Relaxed structures from a DFT study of the (111)[1-10] symmetric tilt grain boundary in rutile SnO2

They can include metastable forms and reference structures, such as a clean host or a free molecule. Learned potentials proposed many of the starting structures, and made any amorphous part.

One form of the boundary (56 O and 28 Sn atoms), relaxed in r2SCAN:
84
Lattice="3.3656 -4.6445 0 3.3656 4.6445 0 2.5486 0 32.4566" pbc="T T T"
Sn 0 0 0
O 2.059 0.001 0.019
O 3.353 2.598 0.265
Sn 3.384 -1.108 1.156
O 6.693 -0.155 2.058
O 2.059 -2.203 2.297
O 4.674 -2.215 2.334
Sn 3.369 2.452 2.332
O 3.406 0.403 2.57
Sn 3.338 -3.324 3.476
O 3.419 2.304 4.412
O 1.303 0.213 4.575
Sn 3.36 0.253 4.616
O 5.427 0.252 4.732
O 3.288 -1.799 4.839
Sn 3.423 3.788 5.876
O 3.23 0.06 6.66
O 5.361 -1.927 6.842
Sn 3.322 -1.994 6.865
O 3.74 -3.936 7.18
O 4.68 2.751 7.197
Sn 2.32 1.112 8.114
O 3.325 -1.894 9.031
O 4.266 0.708 9.048
O 6.01 -1.927 9.387
Sn 4.684 2.65 9.363
O 1.41 0.06 9.568
Sn 4.583 -0.856 10.352
O 4.717 2.845 11.39
O 5.944 0.252 11.497
Sn 1.279 0.253 11.613
O 3.337 0.213 11.653
O 4.586 -2.341 11.817
Sn 4.668 1.32 12.753
O 4.599 -4.242 13.658
Sn 4.637 -2.192 13.896
O 3.331 2.43 13.894
O 5.946 2.441 13.931
O 4.678 -0.155 14.17
Sn 4.622 3.537 15.073
O 4.653 -2.046 15.963
O 2.58 0.001 16.209
Sn 4.64 0 16.228
O 6.699 -0.001 16.248
O 4.627 2.046 16.493
Sn 4.658 -3.537 17.384
O 4.602 0.155 18.286
O 3.334 -2.441 18.525
O 5.948 -2.43 18.562
Sn 4.643 2.192 18.561
O 4.68 4.242 18.799
Sn 4.612 -1.32 19.704
O 4.693 2.341 20.64
Sn 8 -0.253 20.844
O 5.943 -0.213 20.803
O 3.336 -0.252 20.96
O 4.562 -2.845 21.067
Sn 4.697 0.856 22.105
O 7.87 -0.06 22.889
Sn 4.596 -2.65 23.093
O 3.27 1.927 23.07
O 5.014 -0.708 23.408
O 5.954 1.894 23.426
Sn 6.96 -1.112 24.342
O 4.6 -2.751 25.259
O 5.54 3.936 25.276
O 3.918 1.927 25.615
Sn 5.958 1.994 25.591
O 6.05 -0.06 25.796
Sn 5.857 -3.788 26.58
O 5.992 1.799 27.618
O 3.853 -0.252 27.725
Sn 5.919 -0.253 27.841
O 7.977 -0.213 27.882
O 5.861 -2.304 28.045
Sn 5.942 3.324 28.981
O 5.874 -0.403 29.886
Sn 5.911 -2.452 30.124
O 4.606 2.215 30.123
O 7.22 2.203 30.16
O 2.586 0.155 30.399
Sn 5.896 1.108 31.301
O 5.927 -2.598 32.192
O 7.22 -0.001 32.437

One form of the boundary (52 O and 26 Sn atoms), relaxed in r2SCAN:
78
Lattice="3.3656 -4.6445 0 3.3656 4.6445 0 0 -2.2075 30.3715" pbc="T T T"
Sn 1.683 -2.322 0
O 5.048 -1.363 0.898
O 2.99 -3.408 1.173
Sn 1.683 1.232 1.171
O 3.741 1.236 1.173
O 1.683 -0.826 1.399
Sn 5.048 0.134 2.331
O 1.683 1.031 3.227
Sn 1.683 -1.049 3.438
O 3.739 -0.998 3.464
O 2.992 3.646 3.464
O 5.048 1.576 3.783
Sn 5.048 -2.071 4.615
O 1.683 -1.199 5.511
O 3.717 -3.189 5.731
O 3.014 1.455 5.731
Sn 5.048 1.449 5.944
O 5.048 -0.59 6.099
Sn 1.683 0.316 6.782
O 5.048 -2.798 8.175
Sn 5.048 -0.81 8.174
O 0.395 -0.544 8.173
O 2.97 -0.544 8.173
O 5.048 1.268 8.173
Sn 1.683 0.315 9.566
O 5.048 -0.589 10.246
Sn 5.048 1.45 10.399
O 3.717 -3.191 10.618
O 3.014 1.453 10.618
O 1.683 -1.199 10.836
Sn 5.048 -2.073 11.732
O 1.683 -3.063 12.562
Sn 1.683 -1.047 12.913
O 3.737 -0.994 12.873
O 6.359 -0.994 12.873
O 1.683 1.032 13.127
Sn 5.048 0.14 14.001
O 1.683 -0.843 14.955
O 2.989 -3.426 15.186
Sn 1.683 1.218 15.186
O 3.742 1.218 15.186
O 5.048 -1.364 15.417
Sn 1.683 -2.348 16.37
O 5.048 -3.239 17.245
O 0.372 -1.214 17.498
O 2.994 -1.214 17.498
Sn 5.048 -1.16 17.459
O 5.048 0.856 17.81
Sn 1.683 -0.135 18.639
O 5.048 -1.008 19.536
O 3.717 -3.661 19.753
O 3.014 0.984 19.753
Sn 1.683 -3.658 19.973
O 1.683 -1.618 20.125
Sn 5.048 -2.523 20.806
O 1.683 -3.475 22.199
O 3.761 -1.664 22.198
O 6.336 -1.664 22.198
Sn 1.683 -1.398 22.198
O 1.683 0.591 22.197
Sn 5.048 -2.524 23.59
O 1.683 -1.618 24.272
Sn 1.683 -3.657 24.427
O 3.717 -3.663 24.64
O 3.014 0.982 24.64
O 5.048 -1.009 24.86
Sn 1.683 -0.136 25.757
O 1.683 -3.784 26.589
O 3.739 -5.854 26.907
O 2.992 -1.209 26.907
Sn 5.048 -1.158 26.934
O 5.048 -3.238 27.144
Sn 1.683 -2.342 28.04
O 5.048 -1.381 28.973
O 2.99 -3.444 29.199
Sn 5.048 -3.439 29.201
O 3.741 1.201 29.199
O 1.683 -0.845 29.474
